Relaxed structures from a DFT study of Mg on Al's site next to interstitial H in Al2O3 (R-3c)

They can include metastable forms, forms that only their symmetry keeps from distorting, and reference structures, such as a clean host or a free molecule. Many lattices were held, and may come from another functional. Learned potentials proposed many of the starting structures, and made any amorphous part.

A supercell with the defect (75 Al, 1 H, 1 Mg and 114 O atoms, charge +1, net moment 1 μB), relaxed in HSE06:
191
Lattice="4.7596 10.9917 -4.3321 7.1393 -9.6178 -4.3321 -11.8989 -1.374 -4.3321" pbc="T T T"
Al 0.002 -0.005 -11.081
Al 0.002 -2.747 -10.597
Al -2.367 1.374 -10.593
Al 2.365 1.38 -10.609
O -0.713 -1.264 -9.757
O -3.297 -0.012 -9.759
O 1.47 0.002 -9.751
O -0.719 1.26 -9.756
O 4.044 1.269 -9.782
O 1.656 2.859 -9.752
O -3.116 -5.374 -9.746
O -0.931 -4.109 -9.744
O 1.652 -2.854 -9.748
O -3.118 -2.841 -9.725
O 4.025 -1.291 -9.732
O 6.196 -0.021 -9.72
O -3.116 2.837 -9.728
O -0.927 4.102 -9.748
O -3.111 5.368 -9.74
Al -4.765 -5.5 -8.902
Al -0.008 -5.467 -8.899
Al -2.345 -1.368 -8.909
Al 2.376 -1.379 -8.9
Al 7.15 -1.388 -8.905
Al 0.008 2.742 -8.907
Al -4.773 2.762 -8.909
Al 4.769 2.755 -8.907
Al -2.364 6.856 -8.905
Al -4.756 -0.004 -8.565
Al -4.76 -8.244 -8.428
Al -2.393 -4.117 -8.421
Al 2.384 -4.116 -8.422
Al 0.024 0.003 -8.438
Al 4.781 -0.019 -8.397
Al 9.527 -0.003 -8.428
Al -2.373 4.114 -8.424
Al 2.385 4.125 -8.424
Al -4.768 8.227 -8.429
O -3.837 -9.619 -7.588
O -6.414 -8.358 -7.58
O -1.658 -8.349 -7.593
O -4.032 -6.762 -7.582
O 0.722 -6.748 -7.568
O -6.22 -5.508 -7.586
O -1.463 -5.488 -7.579
O 3.295 -5.484 -7.569
O -4.035 -4.238 -7.58
O 0.726 -4.23 -7.579
O 5.49 -4.244 -7.58
O -6.429 -2.647 -7.608
O -1.658 -2.627 -7.576
O 3.112 -2.636 -7.581
O 7.869 -2.641 -7.572
O 0.934 -1.372 -7.583
O 5.687 -1.387 -7.567
O 10.443 -1.373 -7.575
O -1.625 -0.122 -7.619
O 3.124 -0.105 -7.589
O 7.871 -0.116 -7.586
O 0.744 1.488 -7.589
O 5.49 1.485 -7.588
O 10.248 1.485 -7.581
O -1.447 2.745 -7.585
O 3.313 2.739 -7.588
O 8.065 2.749 -7.582
O -6.212 2.758 -7.589
O -4.032 3.998 -7.577
O 0.736 4.012 -7.583
O 5.491 4.006 -7.58
O -6.412 5.608 -7.582
O -1.651 5.595 -7.575
O 3.107 5.607 -7.581
O -3.836 6.86 -7.579
O 0.918 6.887 -7.581
O -6.411 8.129 -7.588
O -1.662 8.121 -7.57
O -4.043 9.713 -7.581
O -3.897 -1.321 -7.51
O -6.33 -0.084 -7.504
O -4.048 1.415 -7.519
Al 7.146 1.368 -6.799
Al -7.139 -6.872 -6.736
Al -2.386 -6.865 -6.737
Al 2.355 -6.791 -6.665
Al -4.802 -2.811 -6.71
Al 4.76 -2.761 -6.737
Al 0.017 -2.748 -6.736
Al 9.522 -2.745 -6.739
Al -7.166 1.42 -6.745
Al -2.308 1.364 -6.747
Al 2.388 1.37 -6.742
Al -4.765 5.512 -6.739
Al 0.01 5.506 -6.747
Al 4.754 5.5 -6.742
Al -2.446 9.511 -6.685
Al 2.403 -9.678 -6.268
Al -4.761 -5.52 -6.251
Al 4.766 -5.498 -6.257
Al 2.384 -1.382 -6.258
Al 7.14 -1.388 -6.257
Al 4.757 2.749 -6.26
Al -9.544 2.761 -6.26
Al -4.754 2.817 -6.254
Al 0.031 2.767 -6.258
Al -2.373 6.831 -6.254
Al 2.377 6.876 -6.257
Al 7.139 6.867 -6.253
Al -0.027 -5.483 -6.249
Al -7.195 -1.422 -6.241
Al -2.316 -1.399 -6.241
Mg -4.744 -0.039 -5.994
O 4.036 -9.708 -5.414
O 1.657 -8.147 -5.427
O 6.413 -8.131 -5.416
O -0.922 -6.872 -5.415
O 3.83 -6.861 -5.407
O -3.107 -5.611 -5.415
O 1.632 -5.6 -5.396
O 6.413 -5.613 -5.417
O -5.49 -4.063 -5.418
O -0.741 -4.002 -5.414
O 4.028 -4.018 -5.412
O -8.09 -2.78 -5.413
O 1.465 -2.756 -5.418
O 6.214 -2.756 -5.415
O -3.31 -2.727 -5.408
O -5.593 -1.62 -5.416
O -10.246 -1.488 -5.422
O -0.688 -1.49 -5.417
O 4.025 -1.496 -5.422
O -7.85 0.119 -5.401
O -2.937 0.125 -5.447
O 1.676 0.112 -5.416
O 6.402 0.113 -5.426
O -10.44 1.373 -5.419
O -0.86 1.397 -5.419
O 3.867 1.371 -5.395
O -5.703 1.492 -5.359
O -3.105 2.632 -5.415
O 1.679 2.639 -5.421
O 6.419 2.64 -5.426
O -7.892 2.663 -5.419
O -0.722 4.233 -5.414
O 4.036 4.232 -5.416
O -5.498 4.262 -5.412
O -3.303 5.481 -5.412
O 1.46 5.497 -5.416
O 6.214 5.497 -5.417
O -0.727 6.751 -5.41
O 4.03 6.756 -5.415
O 1.668 8.346 -5.384
O 6.398 8.347 -5.418
O 3.837 9.62 -5.415
Al 4.766 -8.24 -4.573
Al -2.404 -4.113 -4.564
Al 2.378 -4.117 -4.563
Al -9.526 -0.004 -4.579
Al 0.027 0.003 -4.573
Al 4.754 -0.036 -4.576
Al -2.371 4.111 -4.566
Al 2.384 4.13 -4.578
Al 4.752 8.244 -4.577
Al 2.385 -6.869 -4.065
Al -0.002 -2.752 -4.089
Al 4.755 -2.768 -4.097
Al -4.756 -2.648 -4.062
Al -2.342 1.343 -4.134
Al -7.175 1.431 -4.132
Al 2.389 1.379 -4.094
Al 0.002 5.491 -4.094
Al 4.753 5.508 -4.098
H -4.641 1.312 -4.031
O 0.733 -1.263 -3.253
O -1.657 2.843 -3.252
O 0.924 4.118 -3.251
O 3.107 5.386 -3.25
O 3.108 -5.388 -3.24
O 0.921 -4.124 -3.249
O -1.65 -2.856 -3.248
O 3.105 -2.866 -3.248
O -1.449 0.002 -3.246
O 3.317 0.007 -3.24
O 0.742 1.26 -3.249
O -4.05 1.359 -3.242
O 3.112 2.862 -3.249
O -4.047 -1.279 -3.135
O -6.366 0.041 -3.075
Al -2.387 -1.377 -2.409
Al 2.365 -1.388 -2.408
Al -0.002 2.74 -2.413
Al -0.003 -0.001 -1.926
